Relaxed structures: Fm-3m HoAs(100) on Fm-3m Cu(100)

5 cells of HoAs(100) on 13 of Cu(100), with [031] along [015]; the film is strained by −0.1% and −0.1% in the plane and +0.3% along its normal. The learned potential PET-MAD placed the film on the substrate, for up to three pairs of terminations. DFT then relaxed up to 6 Å on each side of the interface, with the rest of the substrate held and the rest of the film rigid, and the same atoms of each slab alone.

The interface (20 As, 91 Cu and 20 Ho atoms), relaxed in r2SCAN+rVV10:
131
Lattice="-7.5718 -5.0479 0 5.0479 -7.5718 0 0 0 35.84" pbc="T T F"
Cu -2.524 -10.097 7.077
Cu 0 -10.097 7.077
Cu -5.048 -7.573 7.077
Cu -2.524 -7.573 7.077
Cu 0 -7.573 7.077
Cu 2.524 -7.573 7.077
Cu -5.048 -5.049 7.077
Cu -2.524 -5.049 7.077
Cu 0 -5.049 7.077
Cu 2.524 -5.049 7.077
Cu -2.524 -2.525 7.077
Cu 0 -2.525 7.077
Cu 0 -0.001 7.077
Cu -1.263 -11.359 8.795
Cu -3.787 -8.835 8.795
Cu -1.263 -8.835 8.795
Cu 1.261 -8.835 8.795
Cu -6.31 -6.311 8.795
Cu -3.787 -6.311 8.795
Cu -1.263 -6.311 8.795
Cu 1.261 -6.311 8.795
Cu 3.785 -6.311 8.795
Cu -3.787 -3.787 8.795
Cu -1.263 -3.787 8.795
Cu 1.261 -3.787 8.795
Cu -1.263 -1.263 8.795
Cu -2.523 -10.095 10.573
Cu 0.001 -10.095 10.573
Cu -5.047 -7.571 10.573
Cu -2.523 -7.571 10.573
Cu 0.001 -7.571 10.573
Cu 2.525 -7.571 10.573
Cu -7.571 -5.047 10.573
Cu -5.047 -5.047 10.573
Cu -2.523 -5.047 10.573
Cu 0.001 -5.047 10.573
Cu 2.525 -5.047 10.573
Cu -2.523 -2.523 10.573
Cu 0.001 -2.523 10.573
Cu -1.262 -11.358 12.327
Cu -3.786 -8.834 12.327
Cu -1.262 -8.834 12.327
Cu 1.262 -8.834 12.327
Cu -6.31 -6.31 12.327
Cu -3.786 -6.31 12.327
Cu -1.262 -6.31 12.327
Cu 1.262 -6.31 12.327
Cu 3.786 -6.31 12.327
Cu -3.786 -3.786 12.327
Cu -1.262 -3.786 12.327
Cu 1.262 -3.786 12.327
Cu -1.262 -1.262 12.327
Cu -2.505 -10.104 14.114
Cu 0.005 -10.1 14.117
Cu -5.041 -7.557 14.106
Cu -2.508 -7.569 14.098
Cu -0.006 -7.584 14.1
Cu 2.517 -7.585 14.11
Cu -7.564 -5.053 14.102
Cu 2.53 -5.056 14.086
Cu -5.042 -5.034 14.109
Cu -2.533 -5.041 14.111
Cu -0.011 -5.049 14.106
Cu -2.537 -2.523 14.118
Cu -0.01 -2.51 14.094
Cu -3.759 -8.822 15.836
Cu 1.238 -6.335 15.842
Cu 1.255 -3.766 15.817
Cu -1.232 -8.864 15.889
Cu -6.282 -6.279 15.876
Cu -3.777 -6.315 15.91
Cu -1.272 -6.291 15.885
Cu 3.813 -6.34 15.855
Cu -3.792 -3.771 15.89
Cu -1.268 -3.787 15.903
Cu -1.297 -1.267 15.878
Cu -1.263 -11.369 15.957
Cu 1.247 -8.828 15.966
Cu 2.522 -5.039 17.393
Cu 0.05 -2.513 17.519
Cu -2.516 -7.634 17.584
Cu -2.575 -10.135 17.729
Cu -5.032 -7.619 17.737
Cu -0.039 -7.492 17.655
Cu 2.492 -7.506 17.733
Cu -5.013 -5.09 17.68
Cu -2.482 -5.042 17.674
Cu 0.063 -5.003 17.723
Cu -2.511 -2.487 17.722
Cu -0.055 -0.051 17.675
Cu -0.036 -10.104 17.761
As -3.563 -3.772 19.681
As -1.982 -9.273 19.943
As 3.572 -7.812 19.947
As -0.005 -5.826 20.011
Ho 0.818 -8.553 20.142
As -5.578 -7.27 20.056
Ho -2.811 -6.545 20.137
Ho 2.784 -5.007 20.079
Ho -6.332 -4.477 20.148
Ho -0.747 -3.054 20.113
Ho -2.019 -9.315 22.906
As 0.771 -8.568 22.929
Ho 3.54 -7.795 22.904
Ho -5.545 -7.3 22.914
As -2.775 -6.529 22.931
Ho 0.008 -5.778 22.906
As 2.786 -5.025 22.917
As -6.298 -4.508 22.934
Ho -3.525 -3.762 22.931
As -0.765 -3.011 22.92
As -2.013 -9.313 25.765
Ho 0.765 -8.558 25.796
As 3.54 -7.799 25.765
As -5.547 -7.294 25.765
Ho -2.769 -6.539 25.796
As 0.006 -5.78 25.765
Ho 2.784 -5.024 25.796
Ho -6.303 -4.52 25.796
As -3.527 -3.761 25.765
Ho -0.75 -3.005 25.796
Ho -2.015 -9.313 28.597
Ho 3.538 -7.799 28.597
Ho -5.548 -7.294 28.597
Ho 0.004 -5.78 28.597
Ho -3.529 -3.761 28.597
As 0.763 -8.556 28.744
As -2.77 -6.537 28.744
As 2.782 -5.023 28.744
As -6.304 -4.518 28.744
As -0.751 -3.003 28.744

The strained slab of Fm-3m HoAs(100) alone (20 As and 20 Ho atoms), relaxed in r2SCAN+rVV10:
40
Lattice="-7.5718 -5.0479 0 5.0479 -7.5718 0 0 0 22.4" pbc="T T F"
As -2.003 -9.316 6.829
As 3.55 -7.802 6.829
As -5.536 -7.297 6.829
As 0.016 -5.783 6.829
As -3.517 -3.764 6.829
Ho 0.774 -8.559 6.996
Ho -2.76 -6.54 6.996
Ho 2.793 -5.026 6.996
Ho -6.293 -4.521 6.996
Ho -0.741 -3.007 6.996
Ho -2.001 -9.318 9.753
As 0.775 -8.561 9.796
Ho 3.551 -7.804 9.753
Ho -5.535 -7.299 9.753
As -2.759 -6.542 9.796
Ho 0.018 -5.785 9.753
As 2.794 -5.027 9.796
As -6.292 -4.523 9.796
Ho -3.516 -3.766 9.753
As -0.74 -3.008 9.796
As -2.001 -9.32 12.639
As 3.552 -7.806 12.639
As -5.534 -7.301 12.639
As 0.019 -5.787 12.639
As -3.515 -3.767 12.639
Ho 0.777 -8.565 12.669
Ho -2.756 -6.545 12.669
Ho 2.796 -5.031 12.669
Ho -6.29 -4.526 12.669
Ho -0.737 -3.012 12.669
Ho -2.002 -9.32 15.47
Ho 3.55 -7.806 15.47
Ho -5.536 -7.301 15.47
Ho 0.017 -5.787 15.47
Ho -3.517 -3.767 15.47
As 0.776 -8.563 15.617
As -2.758 -6.544 15.617
As 2.795 -5.029 15.617
As -6.291 -4.524 15.617
As -0.739 -3.01 15.617
